Relaxed structures: P63/mmc Co(10-11) on P63/m Si3N4(10-10)

4 cells of Co(10-11) on 2 of Si3N4(10-10), with [01-1-1] along [0001]; the film is strained by +1.8% and −3.2% in the plane and +0.8% along its normal. The learned potential PET-MAD placed the film on the substrate, for up to three pairs of terminations. DFT then relaxed up to 6 Å on each side of the interface, with the rest of the substrate held and the rest of the film rigid, and the same atoms of each slab alone.

The interface (Co56N48Si36), relaxed in r2SCAN+rVV10:
140
Lattice="5.8054 0 0 0 7.5971 0 0 0 44.8" pbc="T T F"
N 2.179 3.792 6.849
N 5.082 3.792 6.849
N 2.175 6.566 6.967
N 5.078 6.566 6.967
Si 0.724 7.366 7.028
Si 3.627 7.366 7.028
N 0.725 1.39 7.151
N 3.628 1.39 7.151
Si 2.177 2.332 7.555
Si 5.08 2.332 7.555
Si 2.178 5.009 7.923
Si 5.08 5.009 7.923
N 0.726 5.274 8.878
N 3.629 5.274 8.878
N 2.177 2.349 9.312
N 5.08 2.349 9.312
Si 0.726 2.409 10.254
Si 3.629 2.409 10.254
Si 0.724 5.399 10.614
Si 3.627 5.399 10.614
N 2.175 6.233 11.057
N 5.078 6.233 11.057
N 0.725 1.015 11.273
N 3.628 1.015 11.273
N 0.725 3.803 11.279
N 3.628 3.803 11.279
Si 2.177 0.215 11.765
Si 5.08 0.215 11.765
Si 0.726 3.583 13.001
Si 3.628 3.583 13.001
N 2.177 0 13.48
N 5.08 0 13.48
N 2.177 2.776 13.501
N 5.08 2.776 13.501
N 0.726 5.169 13.701
N 3.628 5.169 13.701
Si 2.177 6.005 14.151
Si 5.08 6.005 14.151
Si 2.177 1.377 14.523
Si 5.08 1.377 14.523
N 0.726 1.406 15.472
N 3.628 1.406 15.472
N 2.177 6.191 15.874
N 5.08 6.191 15.874
Si 0.726 6.22 16.822
Si 3.628 6.22 16.822
Si 0.726 1.592 17.195
Si 3.628 1.592 17.195
N 2.177 2.428 17.645
N 5.08 2.428 17.645
N 0.726 4.821 17.846
N 3.628 4.821 17.846
N 0.726 0 17.866
N 3.628 0 17.866
Si 2.177 4.014 18.345
Si 5.08 4.014 18.345
Si 0.726 7.382 19.581
Si 3.628 7.382 19.581
N 2.175 3.814 20.053
N 5.081 3.814 20.053
N 2.177 6.578 20.1
N 5.08 6.578 20.102
N 0.729 1.38 20.246
N 3.632 1.381 20.257
Si 2.177 2.216 20.699
Si 5.087 2.216 20.698
Si 2.172 5.171 21.126
Si 5.08 5.172 21.128
N 0.724 5.186 22.093
N 3.625 5.181 22.086
N 2.171 2.428 22.405
N 5.104 2.436 22.405
Si 3.641 2.352 23.321
Si 0.733 2.372 23.37
Si 0.728 5.148 23.845
Si 3.615 5.144 23.826
N 3.646 0.746 23.942
N 0.739 0.8 24.144
N 2.169 5.974 24.345
N 5.074 5.986 24.317
N 3.606 3.574 24.521
N 0.763 3.592 24.557
Si 2.241 0.078 24.735
Si 5.044 0.11 24.728
Co 2.26 2.77 25.998
Co 0.808 0.758 26.414
Co 3.865 4.288 26.463
Co 5.113 6.259 26.461
Co 0.392 3.927 26.569
Co 1.95 5.896 26.553
Co 3.256 0.29 26.775
Co 4.668 2.088 26.792
Co 2.19 4.099 28.219
Co 5.119 0.299 28.32
Co 0.746 2.248 28.287
Co 3.638 5.996 28.314
Co 0.337 5.578 28.482
Co 1.739 7.487 28.546
Co 3.121 1.882 28.572
Co 4.649 3.747 28.586
Co 3.538 0.029 30.162
Co 4.993 1.91 30.168
Co 0.67 3.803 30.185
Co 2.096 5.702 30.177
Co 1.625 1.511 30.479
Co 3.088 3.425 30.47
Co 4.556 5.32 30.468
Co 0.193 7.201 30.464
Co 3.476 1.589 32.066
Co 4.928 3.489 32.066
Co 0.573 5.388 32.066
Co 2.025 7.287 32.066
Co 0.076 1.22 32.382
Co 1.528 3.119 32.382
Co 2.979 5.018 32.382
Co 4.431 6.918 32.382
Co 1.946 1.271 33.965
Co 3.398 3.17 33.965
Co 4.849 5.07 33.965
Co 0.495 6.969 33.965
Co 4.352 0.901 34.281
Co 5.804 2.801 34.281
Co 1.449 4.7 34.281
Co 2.901 6.599 34.281
Co 0.416 0.953 35.864
Co 1.868 2.852 35.864
Co 3.319 4.751 35.864
Co 4.771 6.651 35.864
Co 2.822 0.583 36.18
Co 4.274 2.482 36.18
Co 5.725 4.382 36.18
Co 1.371 6.281 36.18
Co 4.692 0.635 37.762
Co 0.338 2.534 37.762
Co 1.789 4.433 37.762
Co 3.241 6.332 37.762
Co 1.292 0.265 38.079
Co 2.744 2.164 38.079
Co 4.195 4.064 38.079
Co 5.646 5.963 38.079

The strained slab of P63/mmc Co(10-11) alone (Co56), relaxed in r2SCAN+rVV10:
56
Lattice="5.8054 0 0 0 7.5971 0 0 0 25.6" pbc="T T F"
Co 0.911 0.459 6.989
Co 2.362 2.359 6.989
Co 3.814 4.258 6.989
Co 5.265 6.157 6.989
Co 3.39 0.04 7.237
Co 4.842 1.939 7.237
Co 0.488 3.838 7.237
Co 1.939 5.737 7.237
Co 5.172 0.164 8.866
Co 0.818 2.063 8.866
Co 2.269 3.962 8.866
Co 3.72 5.862 8.866
Co 3.256 1.668 9.112
Co 4.707 3.567 9.112
Co 0.353 5.467 9.112
Co 1.804 7.366 9.112
Co 5.083 1.75 10.751
Co 0.729 3.649 10.751
Co 2.18 5.549 10.751
Co 3.631 7.448 10.751
Co 1.721 1.349 11.039
Co 3.172 3.248 11.039
Co 4.623 5.148 11.039
Co 0.269 7.047 11.039
Co 3.574 1.412 12.642
Co 5.025 3.311 12.642
Co 0.671 5.21 12.642
Co 2.122 7.11 12.642
Co 0.174 1.042 12.958
Co 1.625 2.942 12.958
Co 3.077 4.841 12.958
Co 4.528 6.74 12.958
Co 2.044 1.094 14.541
Co 3.495 2.993 14.541
Co 4.947 4.892 14.541
Co 0.592 6.791 14.541
Co 4.45 0.724 14.857
Co 0.096 2.623 14.857
Co 1.547 4.522 14.857
Co 2.998 6.422 14.857
Co 0.514 0.775 16.439
Co 1.965 2.675 16.439
Co 3.417 4.574 16.439
Co 4.868 6.473 16.439
Co 2.92 0.406 16.756
Co 4.371 2.305 16.756
Co 0.017 4.204 16.756
Co 1.468 6.104 16.756
Co 4.79 0.457 18.338
Co 0.436 2.356 18.338
Co 1.887 4.256 18.338
Co 3.338 6.155 18.338
Co 1.39 0.087 18.655
Co 2.841 1.987 18.655
Co 4.293 3.886 18.655
Co 5.744 5.785 18.655
